Relaxed structures from a DFT study of these cases:
- tricarbonyl(trimethylenemethane)ruthenium adsorbed on a full inhibitor layer of pivalic acid (bound by tBuCOOH + OH* → C5H9O2* + H2O; 2.8 per nm²) on amorphous SiO2 with 4.1 OH per nm²
- the reaction [C5H9O2]* + Ru(tmm)(CO)3 → [C5H9O2]Ru(tmm)(CO)2* + CO (Ru(tmm)(CO)3 = tricarbonyl(trimethylenemethane)ruthenium) at a full inhibitor layer of pivalic acid (bound by tBuCOOH + OH* → C5H9O2* + H2O; 2.8 per nm²) on amorphous SiO2 with 4.1 OH per nm²
- the reaction O-H* + Ru(tmm)(CO)3 → O-Ru(CO)3(tmm·H)* (Ru(tmm)(CO)3 = tricarbonyl(trimethylenemethane)ruthenium) at a full inhibitor layer of pivalic acid (bound by tBuCOOH + OH* → C5H9O2* + H2O; 2.8 per nm²) on amorphous SiO2 with 4.1 OH per nm²
- the reaction Ru(tmm)(CO)3 → Ru(tmm)(CO)2* + CO (Ru(tmm)(CO)3 = tricarbonyl(trimethylenemethane)ruthenium) at a full inhibitor layer of pivalic acid (bound by tBuCOOH + OH* → C5H9O2* + H2O; 2.8 per nm²) on amorphous SiO2 with 4.1 OH per nm²
- tricarbonyl(trimethylenemethane)ruthenium adsorbed on a full inhibitor layer of pivalic acid (bound by tBuCOOH + OH* → C5H9O2* + H2O; 2.8 per nm²), less one molecule per cell, on amorphous SiO2 with 4.1 OH per nm²
- the reaction O-H* + Ru(tmm)(CO)3 → O-Ru(CO)3(tmm·H)* (Ru(tmm)(CO)3 = tricarbonyl(trimethylenemethane)ruthenium) at a full inhibitor layer of pivalic acid (bound by tBuCOOH + OH* → C5H9O2* + H2O; 2.8 per nm²), less one molecule per cell, on amorphous SiO2 with 4.1 OH per nm²
- the reaction [C5H9O2]* + Ru(tmm)(CO)3 → [C5H9O2]Ru(tmm)(CO)2* + CO (Ru(tmm)(CO)3 = tricarbonyl(trimethylenemethane)ruthenium) at a full inhibitor layer of pivalic acid (bound by tBuCOOH + OH* → C5H9O2* + H2O; 2.8 per nm²), less one molecule per cell, on amorphous SiO2 with 4.1 OH per nm²
- the reaction Ru(tmm)(CO)3 → Ru(tmm)(CO)2* + CO (Ru(tmm)(CO)3 = tricarbonyl(trimethylenemethane)ruthenium) at a full inhibitor layer of pivalic acid (bound by tBuCOOH + OH* → C5H9O2* + H2O; 2.8 per nm²), less one molecule per cell, on amorphous SiO2 with 4.1 OH per nm²

They can include metastable forms and reference structures, such as a clean host or a free molecule. Learned potentials proposed many of the starting structures, and made any amorphous part.

A slab (C15H36O63Si29), relaxed in r2SCAN+rVV10 with the first 34 atoms held:
143
Lattice="12.0481 0 0 -0.1842 12.0409 0 0 0 27.5" pbc="T T F"
H 6.495 8.504 6
H 1.397 2.37 6.221
H 5.891 4.253 6.189
H 11.44 11.547 6.235
O 0.269 11.591 6.618
O 0.771 2.226 6.933
O 8.161 3.645 7.092
H 10.633 4.226 7.212
Si 6.606 3.958 7.436
Si 6.571 8.685 7.449
Si 0.771 0.764 7.654
O 7.192 10.182 7.743
H 2.94 4.14 7.884
Si 9.444 3.98 8.027
O 5.941 2.668 8.148
O 7.549 7.546 8.092
O 5.076 8.57 8.086
O 2.237 0.405 8.21
O 6.488 5.182 8.481
O 9.145 0.083 8.704
O 11.695 0.874 8.784
O 9.067 5.368 8.81
O 3.884 10.753 8.875
O 9.703 2.679 8.951
Si 7.654 6.183 8.968
Si 7.948 10.878 9
Si 3.326 0.06 9.347
Si 10.2 1.178 9.301
Si 4.285 9.267 9.312
O 8.806 9.659 9.647
O 2.968 8.441 9.835
O 6.863 11.426 10.101
O 5.329 9.28 10.562
O 2.308 11.819 10.685
Si 3.005 4.303 9.335
O 2.991 5.896 9.486
O 4.468 1.166 9.659
Si 5.357 2.519 9.664
O 4.38 3.753 9.984
O 1.802 3.598 10.164
O 7.315 6.462 10.516
Si 2.842 7.031 10.597
O 6.52 2.616 10.806
O 10.338 1.1 10.897
Si 9.193 9.482 11.215
O 1.412 6.809 11.331
O 10.669 10.039 11.476
O 11.728 3.286 11.555
O 4.136 7.039 11.591
Si 1.298 3.328 11.685
O 9.022 7.974 11.733
Si 7.096 11.497 11.705
O 9.029 3.181 11.757
Si 10.445 2.377 11.899
Si 4.992 8.392 11.924
Si 7.602 2.441 11.999
Si 7.698 7.06 11.959
Si 2.006 0.301 12.132
O 7.955 0.864 12.067
O 8.157 10.354 12.109
O 1.965 1.933 12.222
O 0.313 11.846 12.351
O 6.43 7.934 12.519
O 1.695 4.584 12.661
O 5.846 11.334 12.716
Si 1.164 6.128 12.796
Si 11.441 10.603 12.774
O 4.024 9.257 12.89
O 8.086 5.898 12.991
O 0.311 9.37 13.255
O 2.746 11.619 13.254
O 10.709 1.786 13.36
O 11.705 6.138 13.404
O 7.099 2.775 13.511
O 1.936 7.185 13.781
O 10.377 11.207 13.873
Si 3.371 10.289 13.958
H 7.844 10.126 14.251
Si 10.314 0.681 14.436
Si 1.139 8.503 14.353
Si 5.945 11.307 14.369
Si 8.557 5.727 14.531
O 9.179 4.254 14.699
Si 7.421 1.866 14.827
O 6.243 0.773 14.929
O 8.801 1.006 14.883
O 9.685 6.829 14.933
O 2.276 9.523 14.886
O 7.146 10.358 14.873
O 4.544 10.766 14.947
Si 11.287 6.548 14.961
H 5.303 7.735 15.14
H 4.605 5.333 15.173
O 7.149 6.051 15.327
O 0.017 7.939 15.369
O -0.023 2.876 15.536
H 9.422 3.928 15.595
O 11.319 0.766 15.749
H 11.849 4.521 15.84
H 2.443 0.503 16.05
O 11.759 5.47 16.043
C 0.035 1.818 16.115
O 7.298 2.743 16.204
C 4.446 5.404 16.25
C 5.184 7.8 16.222
H 3.412 5.714 16.424
H 4.173 8.153 16.439
C 6.818 5.957 16.632
H 5.892 8.543 16.593
H 2.461 2.962 16.705
H 4.586 4.414 16.69
H 1.031 11.453 16.722
C 1.82 0.296 16.924
C 5.397 6.435 16.884
O 9.34 3.026 17.079
C 8.174 2.743 17.241
C 0.951 1.51 17.281
O 7.575 5.512 17.459
C 1.827 2.728 17.562
H 7.414 0.235 17.739
H 2.486 0.071 17.76
H 5.555 1.939 17.832
H 1.229 3.612 17.784
H 11.511 0.307 18.323
H 2.471 2.519 18.419
C 5.15 6.538 18.385
H 8.969 0.57 18.525
C 0.069 1.196 18.498
H 5.835 3.541 18.532
C 7.894 0.753 18.573
C 7.587 2.266 18.55
C 6.076 2.482 18.62
H 4.126 6.872 18.561
H 11.455 2.034 18.722
H 5.832 7.255 18.845
H 5.29 5.58 18.885
H 0.708 1.015 19.365
H 7.51 0.329 19.502
H 5.71 2.126 19.585
H 9.367 2.8 19.672
C 8.292 2.969 19.708
H 8.112 4.044 19.667
H 7.909 2.582 20.654

A slab (C15H36O63Si29), relaxed in r2SCAN+rVV10 with the first 34 atoms held:
143
Lattice="12.0481 0 0 -0.1842 12.0409 0 0 0 27.5" pbc="T T F"
H 6.495 8.504 6
H 1.397 2.37 6.221
H 5.891 4.253 6.189
H 11.44 11.547 6.235
O 0.269 11.591 6.618
O 0.771 2.226 6.933
O 8.161 3.645 7.092
H 10.633 4.226 7.212
Si 6.606 3.958 7.436
Si 6.571 8.685 7.449
Si 0.771 0.764 7.654
O 7.192 10.182 7.743
H 2.94 4.14 7.884
Si 9.444 3.98 8.027
O 5.941 2.668 8.148
O 7.549 7.546 8.092
O 5.076 8.57 8.086
O 2.237 0.405 8.21
O 6.488 5.182 8.481
O 9.145 0.083 8.704
O 11.695 0.874 8.784
O 9.067 5.368 8.81
O 3.884 10.753 8.875
O 9.703 2.679 8.951
Si 7.654 6.183 8.968
Si 7.948 10.878 9
Si 3.326 0.06 9.347
Si 10.2 1.178 9.301
Si 4.285 9.267 9.312
O 8.806 9.659 9.647
O 2.968 8.441 9.835
O 6.863 11.426 10.101
O 5.329 9.28 10.562
O 2.308 11.819 10.685
Si 3.007 4.297 9.335
O 2.983 5.891 9.482
O 4.469 1.167 9.659
Si 5.358 2.518 9.664
O 4.385 3.755 9.985
O 1.811 3.577 10.162
O 7.3 6.466 10.509
Si 2.836 7.027 10.593
O 6.526 2.617 10.802
O 10.334 1.101 10.902
Si 9.196 9.484 11.218
O 1.402 6.792 11.322
O 10.67 10.021 11.508
O 11.732 3.277 11.552
O 4.132 7.033 11.583
Si 1.303 3.306 11.68
O 9.013 7.972 11.727
Si 7.091 11.496 11.704
O 9.032 3.173 11.784
Si 10.452 2.369 11.914
Si 7.679 7.075 11.946
Si 4.981 8.39 11.92
Si 7.597 2.44 12.003
Si 2.005 0.278 12.14
O 7.949 0.863 12.073
O 8.149 10.351 12.108
O 1.96 1.915 12.236
O 0.312 11.816 12.323
O 6.421 7.946 12.518
O 1.699 4.565 12.655
O 5.837 11.341 12.713
Si 1.165 6.107 12.788
Si 11.44 10.601 12.811
O 4.022 9.248 12.888
O 8.045 5.91 12.98
O 2.77 11.592 13.233
O 0.275 9.348 13.314
O 10.742 1.814 13.395
O 11.713 6.096 13.423
O 7.065 2.774 13.508
O 1.938 7.165 13.761
O 10.333 11.228 13.857
Si 3.367 10.27 13.967
H 7.853 10.172 14.207
Si 10.294 0.689 14.447
Si 1.15 8.476 14.367
Si 5.935 11.306 14.363
Si 8.52 5.764 14.513
O 9.122 4.286 14.679
Si 7.386 1.865 14.822
O 7.167 10.383 14.85
O 6.213 0.772 14.936
O 8.775 1.031 14.861
O 9.675 6.845 14.906
O 2.312 9.459 14.892
Si 11.267 6.524 14.959
O 4.553 10.737 14.952
H 5.072 7.54 15.074
O 0.734 11.769 15.23
O 7.15 6.161 15.346
H 2.353 2.322 15.37
O 0.067 7.851 15.4
H 9.263 3.9 15.577
H 4.338 6.008 15.558
O 11.175 0.937 15.824
H 0.875 3.203 15.806
C 0.43 0.571 15.942
C 4.652 6.991 15.916
O 11.659 5.397 16.051
C 1.704 2.612 16.198
O 7.291 2.731 16.216
H 11.022 4.73 16.317
H 3.766 7.526 16.263
H 3.055 0.273 16.597
H 6.666 8.769 16.609
C 6.899 6.107 16.668
H 2.273 3.248 16.88
C 1.21 1.368 16.966
O 9.34 3.165 17.002
C 5.653 6.883 17.065
C 8.207 2.778 17.209
C 2.411 0.546 17.433
O 7.633 5.531 17.437
C 6.16 8.288 17.446
H 7.182 0.322 17.616
H 5.304 8.907 17.723
H 11.537 2.386 17.83
H 1.909 11.668 17.929
H 5.613 2.276 18.017
H 4.607 5.238 18.024
H 2.995 1.136 18.142
C 0.34 1.787 18.15
H 8.869 0.405 18.16
C 5.003 6.223 18.279
H 6.845 8.234 18.294
C 7.846 0.704 18.394
C 7.73 2.238 18.534
H 4.173 6.841 18.624
H 12.01 0.913 18.686
H 0.939 2.376 18.846
C 6.277 2.626 18.807
H 6.18 3.707 18.895
H 5.717 6.11 19.094
H 7.558 0.245 19.341
H 9.675 2.426 19.48
C 8.646 2.742 19.645
H 5.961 2.172 19.748
H 8.626 3.831 19.693
H 8.309 2.342 20.602

A slab (C15H36O63Si29), relaxed in r2SCAN+rVV10 with the first 34 atoms held:
143
Lattice="12.0481 0 0 -0.1842 12.0409 0 0 0 27.5" pbc="T T F"
H 6.495 8.504 6
H 1.397 2.37 6.221
H 5.891 4.253 6.189
H 11.44 11.547 6.235
O 0.269 11.591 6.618
O 0.771 2.226 6.933
O 8.161 3.645 7.092
H 10.633 4.226 7.212
Si 6.606 3.958 7.436
Si 6.571 8.685 7.449
Si 0.771 0.764 7.654
O 7.192 10.182 7.743
H 2.94 4.14 7.884
Si 9.444 3.98 8.027
O 5.941 2.668 8.148
O 7.549 7.546 8.092
O 5.076 8.57 8.086
O 2.237 0.405 8.21
O 6.488 5.182 8.481
O 9.145 0.083 8.704
O 11.695 0.874 8.784
O 9.067 5.368 8.81
O 3.884 10.753 8.875
O 9.703 2.679 8.951
Si 7.654 6.183 8.968
Si 7.948 10.878 9
Si 3.326 0.06 9.347
Si 10.2 1.178 9.301
Si 4.285 9.267 9.312
O 8.806 9.659 9.647
O 2.968 8.441 9.835
O 6.863 11.426 10.101
O 5.329 9.28 10.562
O 2.308 11.819 10.685
Si 3.005 4.297 9.333
O 2.997 5.892 9.466
O 4.473 1.164 9.657
Si 5.357 2.517 9.663
O 4.379 3.749 9.987
O 1.801 3.593 10.162
O 7.304 6.457 10.514
Si 2.847 7.023 10.58
O 6.528 2.624 10.797
O 10.326 1.099 10.906
Si 9.187 9.477 11.219
O 1.409 6.793 11.298
O 10.661 10.016 11.504
O 11.726 3.27 11.56
O 4.139 7.026 11.574
Si 1.298 3.309 11.68
O 9.005 7.967 11.732
Si 7.084 11.491 11.704
O 9.031 3.168 11.8
Si 10.449 2.36 11.926
Si 4.979 8.387 11.919
Si 7.59 2.441 12.006
Si 7.676 7.064 11.954
Si 1.999 0.282 12.138
O 7.93 0.862 12.078
O 8.148 10.352 12.11
O 1.959 1.919 12.225
O 0.305 11.811 12.286
O 6.417 7.941 12.519
O 1.684 4.574 12.654
O 5.826 11.315 12.703
Si 1.159 6.121 12.761
Si 11.434 10.607 12.794
O 4.005 9.229 12.891
O 8.039 5.906 13.001
O 2.767 11.582 13.217
O 0.262 9.36 13.32
O 10.739 1.815 13.416
O 11.691 6.146 13.353
O 7.052 2.784 13.506
O 1.93 7.175 13.746
O 10.358 11.231 13.872
Si 3.356 10.268 13.959
H 7.837 10.155 14.2
Si 1.14 8.478 14.361
Si 5.921 11.291 14.354
Si 10.274 0.686 14.459
Si 8.512 5.781 14.539
O 8.742 1.02 14.833
Si 7.356 1.857 14.812
O 9.098 4.301 14.757
O 7.156 10.375 14.847
O 6.183 0.762 14.905
Si 11.274 6.524 14.91
O 9.686 6.853 14.894
O 2.278 9.487 14.894
O 4.543 10.718 14.949
O 0.992 0.231 15.103
H 5.149 7.688 15.124
O 7.158 6.224 15.372
O 0.065 7.843 15.397
H 4.323 6.196 15.588
H 9.194 3.933 15.673
O 11.057 0.875 15.907
H 11.246 4.51 15.874
O 11.705 5.351 15.938
C 0.338 0.638 16.032
C 4.694 7.153 15.958
O 7.232 2.701 16.216
H 3.842 7.736 16.312
H 2.922 1.179 16.699
C 6.889 6.137 16.692
H 6.795 8.81 16.684
H 1.168 3.06 16.927
O 9.265 3.102 17.053
C 5.687 6.971 17.105
C 8.126 2.723 17.231
H 2.348 11.585 17.223
C 2.368 0.601 17.44
C 0.881 0.948 17.41
O 7.58 5.493 17.445
C 6.266 8.34 17.513
H 6.9 0.329 17.602
C 0.669 2.446 17.68
H 11.657 2.698 17.696
H 5.442 8.998 17.801
H 5.5 2.367 18.023
H 4.563 5.359 18.033
H 8.601 0.275 18.097
C 5.004 6.32 18.305
H 0.033 11.088 18.254
C 0.111 0.117 18.446
H 11.099 0.369 18.441
C 7.61 0.645 18.367
H 2.772 0.822 18.429
H 6.945 8.237 18.36
C 7.608 2.179 18.537
H 1.097 2.697 18.652
H 4.204 6.97 18.661
C 6.185 2.666 18.815
H 6.162 3.751 18.909
H 5.71 6.159 19.119
H 7.32 0.187 19.314
H 0.511 0.326 19.439
H 9.561 2.216 19.492
C 8.553 2.594 19.662
H 8.606 3.681 19.735
H 5.84 2.228 19.753
H 8.188 2.196 20.609

A slab (C22H42O66RuSi29), relaxed in r2SCAN+rVV10 with the first 34 atoms held:
160
Lattice="12.0481 0 0 -0.1842 12.0409 0 0 0 30" pbc="T T F"
H 6.495 8.504 6
H 1.397 2.37 6.221
H 5.891 4.253 6.189
H 11.44 11.547 6.235
O 0.269 11.591 6.618
O 0.771 2.226 6.933
O 8.161 3.645 7.092
H 10.633 4.226 7.212
Si 6.606 3.958 7.436
Si 6.571 8.685 7.449
Si 0.771 0.764 7.654
O 7.192 10.182 7.744
H 2.94 4.14 7.884
Si 9.444 3.98 8.027
O 5.941 2.668 8.148
O 7.549 7.546 8.092
O 5.076 8.57 8.086
O 2.237 0.405 8.21
O 6.488 5.182 8.481
O 9.145 0.083 8.704
O 11.695 0.874 8.784
O 9.067 5.368 8.81
O 3.884 10.753 8.875
O 9.703 2.679 8.951
Si 7.654 6.183 8.968
Si 7.948 10.878 9.001
Si 3.326 0.06 9.346
Si 10.2 1.178 9.301
Si 4.285 9.267 9.312
O 8.806 9.659 9.647
O 2.968 8.441 9.835
O 6.863 11.426 10.101
O 5.329 9.28 10.562
O 2.308 11.819 10.685
Si 3.006 4.3 9.329
O 2.995 5.894 9.468
O 4.469 1.168 9.664
Si 5.358 2.523 9.663
O 4.376 3.752 9.985
O 1.8 3.589 10.15
O 7.308 6.458 10.518
Si 2.841 7.025 10.58
O 6.531 2.656 10.788
O 10.341 1.105 10.908
Si 9.201 9.472 11.21
O 1.397 6.791 11.291
O 10.704 9.983 11.436
O 11.74 3.283 11.565
O 4.127 7.032 11.583
Si 1.31 3.319 11.672
O 9.004 7.965 11.736
Si 7.109 11.486 11.711
O 9.046 3.181 11.782
Si 10.46 2.372 11.924
Si 4.975 8.393 11.917
Si 7.598 2.468 11.992
Si 7.67 7.07 11.963
Si 2.012 0.295 12.133
O 7.908 0.887 12.059
O 8.208 10.386 12.086
O 1.972 1.929 12.223
O 0.324 11.824 12.329
O 6.407 7.948 12.521
O 1.725 4.58 12.639
Si 11.429 10.594 12.737
O 5.878 11.272 12.741
Si 1.174 6.118 12.759
O 3.986 9.251 12.866
O 7.997 5.906 13.022
O 0.264 9.365 13.299
O 2.749 11.622 13.265
O 10.752 1.828 13.415
O 11.734 6.096 13.402
O 7.081 2.848 13.492
O 1.95 7.201 13.716
O 10.345 11.233 13.775
Si 3.374 10.284 13.952
Si 1.143 8.49 14.336
Si 10.246 0.666 14.402
Si 5.963 11.312 14.394
Si 8.537 5.8 14.541
O 8.715 1.011 14.748
Si 7.365 1.91 14.793
O 9.129 4.316 14.807
O 9.699 6.899 14.839
O 6.18 0.81 14.872
Si 11.279 6.5 14.947
O 2.275 9.511 14.882
O 4.563 10.721 14.939
O 7.159 10.404 14.963
H 5.456 8.021 15.306
H 7.981 10.767 15.315
H 9.928 4.333 15.371
H 2.176 5.635 15.413
O 7.204 6.222 15.431
O 0.091 7.844 15.387
H 1.545 3.987 15.648
O 11.161 0.774 15.78
H 4.514 6.604 15.785
O 11.49 5.3 15.973
H 3.215 4.377 16.066
C 2.191 4.761 16.057
O 7.206 2.75 16.185
C 4.984 7.52 16.151
H 4.206 8.179 16.543
H 4.542 2.286 16.585
O 9.89 11.038 16.603
H 1.361 1.097 16.748
H 1.494 11.402 16.671
C 10.787 11.841 16.707
C 7.13 6.327 16.772
H 7.285 8.964 16.867
H 5.143 3.858 17.128
H 1.987 7.222 17.166
C 1.327 0.168 17.318
C 6.003 7.232 17.252
C 7.233 2.046 17.365
C 4.844 2.864 17.462
C 1.841 5.101 17.468
O 7.929 5.794 17.507
H 5.266 0.174 17.737
O 8.186 1.388 17.68
C 6.695 8.541 17.678
C 11.783 11.918 17.849
H 1.286 3.082 17.889
C 1.778 6.447 17.893
C 10.611 7.16 17.948
H 5.928 9.271 17.95
O 9.941 8.078 17.962
H 0.062 9.781 17.995
H 3.978 2.966 18.122
Ru 11.717 5.59 18.06
H 2.021 0.248 18.158
H 11.444 1.959 18.184
C 5.977 2.178 18.214
H 4.761 5.718 18.222
C 1.37 4.076 18.31
C 10.255 4.402 18.462
C 5.329 6.614 18.478
H 7.342 8.371 18.538
C 5.554 0.758 18.615
C 11.776 10.607 18.626
C 11.48 1.027 18.745
O 9.459 3.706 18.879
H 2.016 6.706 18.918
H 4.635 7.341 18.905
H 10.776 10.371 18.988
H 6.366 0.241 19.126
H 10.478 0.829 19.128
H 6.7 3.985 19.197
H 6.068 6.354 19.235
H 4.693 0.815 19.286
H 1.545 4.106 19.379
C 6.358 2.984 19.465
H 0.405 10.689 19.479
H 0.119 1.149 19.586
C 11.924 5.88 19.883
H 7.155 2.482 20.014
H 5.483 3.075 20.113
O 0.002 6.083 21.004

A slab (C22H42O66RuSi29), relaxed in r2SCAN+rVV10 with the first 34 atoms held:
160
Lattice="12.0481 0 0 -0.1842 12.0409 0 0 0 30" pbc="T T F"
H 6.495 8.504 6
H 1.397 2.37 6.221
H 5.891 4.253 6.189
H 11.44 11.547 6.235
O 0.269 11.591 6.618
O 0.771 2.226 6.933
O 8.161 3.645 7.092
H 10.633 4.226 7.212
Si 6.606 3.958 7.436
Si 6.571 8.685 7.449
Si 0.771 0.764 7.654
O 7.192 10.182 7.744
H 2.94 4.14 7.884
Si 9.444 3.98 8.027
O 5.941 2.668 8.148
O 7.549 7.546 8.092
O 5.076 8.57 8.086
O 2.237 0.405 8.21
O 6.488 5.182 8.481
O 9.145 0.083 8.704
O 11.695 0.874 8.784
O 9.067 5.368 8.81
O 3.884 10.753 8.875
O 9.703 2.679 8.951
Si 7.654 6.183 8.968
Si 7.948 10.878 9.001
Si 3.326 0.06 9.346
Si 10.2 1.178 9.301
Si 4.285 9.267 9.312
O 8.806 9.659 9.647
O 2.968 8.441 9.835
O 6.863 11.426 10.101
O 5.329 9.28 10.562
O 2.308 11.819 10.685
Si 3.007 4.3 9.329
O 2.999 5.894 9.466
O 4.47 1.167 9.664
Si 5.359 2.522 9.664
O 4.376 3.751 9.986
O 1.8 3.592 10.151
O 7.306 6.458 10.517
Si 2.842 7.024 10.579
O 6.528 2.655 10.795
O 10.338 1.104 10.908
Si 9.202 9.47 11.209
O 1.397 6.79 11.286
O 10.705 9.98 11.431
O 11.737 3.282 11.563
O 4.127 7.032 11.583
Si 1.307 3.32 11.672
O 9.003 7.964 11.735
Si 7.109 11.484 11.712
O 9.044 3.178 11.787
Si 10.458 2.37 11.925
Si 4.974 8.394 11.917
Si 7.595 2.466 12
Si 7.667 7.071 11.962
Si 2.011 0.296 12.132
O 7.905 0.885 12.063
O 8.21 10.385 12.085
O 1.97 1.929 12.223
O 0.323 11.824 12.324
O 6.406 7.95 12.52
O 1.717 4.581 12.641
Si 11.43 10.593 12.732
O 5.878 11.264 12.741
Si 1.169 6.121 12.754
O 3.981 9.252 12.864
O 7.99 5.906 13.021
O 0.266 9.364 13.294
O 2.746 11.623 13.266
O 10.754 1.827 13.416
O 11.726 6.107 13.389
O 7.087 2.844 13.504
O 1.947 7.2 13.713
O 10.346 11.23 13.769
Si 3.371 10.284 13.951
Si 1.141 8.49 14.333
Si 10.251 0.661 14.4
Si 5.963 11.304 14.394
Si 8.524 5.81 14.544
O 8.721 1.003 14.749
Si 7.37 1.899 14.802
O 9.107 4.326 14.828
O 9.69 6.906 14.833
O 6.183 0.802 14.869
Si 11.27 6.507 14.934
O 2.271 9.511 14.881
O 4.559 10.719 14.938
O 7.155 10.393 14.965
H 5.438 8.053 15.298
H 7.978 10.756 15.314
H 9.927 4.35 15.362
H 2.156 5.688 15.444
O 7.188 6.244 15.424
O 0.087 7.845 15.383
H 1.557 4.022 15.638
H 4.507 6.618 15.737
O 11.17 0.765 15.777
O 11.481 5.297 15.948
H 3.212 4.441 16.088
C 2.18 4.802 16.071
C 4.959 7.533 16.126
O 7.21 2.719 16.209
H 4.166 8.176 16.515
H 4.493 2.233 16.555
O 9.919 11.01 16.588
H 1.534 11.406 16.64
H 1.369 1.094 16.729
C 10.813 11.817 16.693
C 7.106 6.354 16.763
H 7.21 9.006 16.901
H 5.121 3.819 17.016
H 1.932 7.234 17.231
C 5.962 7.24 17.238
C 1.354 0.162 17.293
C 7.159 1.967 17.362
C 4.798 2.852 17.401
C 1.802 5.107 17.483
O 7.909 5.834 17.504
O 8.047 1.217 17.66
C 6.629 8.549 17.701
H 1.26 3.073 17.846
C 11.817 11.884 17.827
H 5.145 0.175 17.874
C 1.718 6.441 17.937
C 10.563 7.134 17.947
H 0.102 9.743 17.922
H 3.929 3.006 18.046
Ru 11.664 5.557 18.043
O 9.908 8.062 17.975
H 5.849 9.256 17.995
H 2.05 0.25 18.131
H 11.464 1.913 18.215
C 5.91 2.186 18.202
H 4.735 5.684 18.161
C 1.325 4.057 18.292
C 10.204 4.342 18.351
C 5.275 6.591 18.441
H 7.282 8.367 18.555
C 11.83 10.556 18.577
C 5.446 0.815 18.707
O 9.401 3.606 18.677
C 11.507 0.967 18.751
H 4.553 7.296 18.859
H 6.708 4.033 19.047
H 1.931 6.679 18.972
H 10.84 10.313 18.957
H 10.507 0.75 19.131
H 6.001 6.339 19.213
H 6.241 0.314 19.257
H 4.586 0.947 19.368
C 6.32 3.073 19.388
H 1.482 4.063 19.365
H 0.478 10.622 19.416
H 0.146 1.072 19.595
C 11.823 5.796 19.877
H 7.088 2.581 19.986
H 5.445 3.254 20.018
O 11.917 5.965 21.006

A slab (C22H42O66RuSi29), relaxed in r2SCAN+rVV10 with the first 34 atoms held:
160
Lattice="12.0481 0 0 -0.1842 12.0409 0 0 0 30" pbc="T T F"
H 6.495 8.504 6
H 1.397 2.37 6.221
H 5.891 4.253 6.189
H 11.44 11.547 6.235
O 0.269 11.591 6.618
O 0.771 2.226 6.933
O 8.161 3.645 7.092
H 10.633 4.226 7.212
Si 6.606 3.958 7.436
Si 6.571 8.685 7.449
Si 0.771 0.764 7.654
O 7.192 10.182 7.744
H 2.94 4.14 7.884
Si 9.444 3.98 8.027
O 5.941 2.668 8.148
O 7.549 7.546 8.092
O 5.076 8.57 8.086
O 2.237 0.405 8.21
O 6.488 5.182 8.481
O 9.145 0.083 8.704
O 11.695 0.874 8.784
O 9.067 5.368 8.81
O 3.884 10.753 8.875
O 9.703 2.679 8.951
Si 7.654 6.183 8.968
Si 7.948 10.878 9.001
Si 3.326 0.06 9.346
Si 10.2 1.178 9.301
Si 4.285 9.267 9.312
O 8.806 9.659 9.647
O 2.968 8.441 9.835
O 6.863 11.426 10.101
O 5.329 9.28 10.562
O 2.308 11.819 10.685
Si 3.002 4.301 9.333
O 2.982 5.894 9.48
O 4.471 1.166 9.657
Si 5.355 2.52 9.659
O 4.375 3.751 9.986
O 1.795 3.596 10.158
O 7.322 6.452 10.521
Si 2.842 7.029 10.591
O 6.539 2.635 10.772
O 10.333 1.103 10.907
Si 9.19 9.483 11.218
O 1.405 6.806 11.323
O 10.666 10.029 11.48
O 11.734 3.274 11.574
O 4.135 7.031 11.584
Si 1.304 3.314 11.678
O 9.014 7.974 11.743
Si 7.086 11.497 11.701
O 9.042 3.172 11.791
Si 10.456 2.36 11.934
Si 4.985 8.39 11.924
Si 7.595 2.454 11.983
Si 7.691 7.058 11.965
Si 2.006 0.294 12.137
O 7.926 0.874 12.065
O 8.155 10.361 12.108
O 1.977 1.932 12.225
O 0.303 11.846 12.287
O 6.424 7.931 12.519
O 1.699 4.58 12.654
O 5.828 11.314 12.694
Si 1.168 6.123 12.783
Si 11.434 10.63 12.768
O 4.011 9.238 12.891
O 8.075 5.902 13.012
O 2.768 11.598 13.22
O 0.291 9.39 13.269
O 10.743 1.816 13.425
O 11.708 6.093 13.414
O 7.039 2.821 13.466
O 1.913 7.185 13.775
O 10.344 11.236 13.841
Si 3.367 10.284 13.958
H 7.849 10.194 14.201
Si 1.139 8.521 14.344
Si 5.923 11.312 14.346
Si 10.244 0.685 14.452
Si 8.54 5.732 14.551
O 8.711 1.05 14.795
Si 7.328 1.895 14.775
O 9.169 4.267 14.757
O 7.167 10.411 14.846
O 6.161 0.794 14.861
Si 11.279 6.574 14.932
O 9.688 6.829 14.942
O 2.281 9.511 14.886
O 4.551 10.732 14.947
O 0.966 0.217 15.192
H 5.439 7.897 15.213
O 2.768 2.914 15.326
C 1.688 3.209 15.423
O 7.184 6.141 15.39
O 0.008 7.94 15.355
H 9.269 3.902 15.67
H 4.447 6.515 15.704
H 11.874 4.539 15.787
O 10.977 0.763 15.928
O 11.765 5.465 16.041
C 0.213 0.377 16.124
O 7.173 2.773 16.146
C 4.939 7.424 16.059
H 4.174 8.105 16.429
C 7.04 6.191 16.734
H 7.211 8.852 16.779
O 9.171 2.991 17.109
H 2.234 11.167 17.134
C 7.999 2.705 17.22
C 5.929 7.122 17.183
H 2.592 0.863 17.424
H -0.048 10.043 17.365
H 6.843 0.29 17.474
O 7.781 5.584 17.471
C 0.548 0.141 17.58
C 6.648 8.419 17.607
H 5.293 2.266 17.731
C 1.872 12.004 17.731
C 1.571 7.428 17.859
O 2.183 8.408 17.853
H 5.894 9.148 17.915
H 10.599 10.998 17.893
C 11.681 10.886 17.981
H 0.53 2.247 18.144
H 4.659 5.619 18.107
H 9.88 6.953 18.095
H 8.445 0.299 18.242
Ru 0.495 5.927 18.185
C 7.413 0.641 18.337
H 11.017 1.45 18.326
C 1.876 4.661 18.303
C 0.044 1.312 18.43
C 5.212 6.516 18.389
H 7.321 8.231 18.445
C 7.344 2.179 18.474
O 2.727 3.905 18.507
H 10.097 4.524 18.54
C 5.884 2.623 18.574
H 5.809 3.709 18.615
C 10.722 7.124 18.757
H 4.498 7.24 18.785
H 2.108 11.806 18.778
H 10.933 8.152 19.023
H -0.125 10.653 19.02
H 6.979 0.193 19.233
C 10.921 4.749 19.204
H 5.922 6.256 19.175
H 0.281 1.12 19.478
H 5.45 2.219 19.49
H 9.171 2.309 19.646
C 8.132 2.632 19.699
C 11.104 6.086 19.656
H 8.118 3.719 19.788
H 11.283 3.937 19.822
C 0.337 6.309 20.288
H 7.68 2.202 20.595
H 0.6 7.319 20.581
H 0.742 5.526 20.919
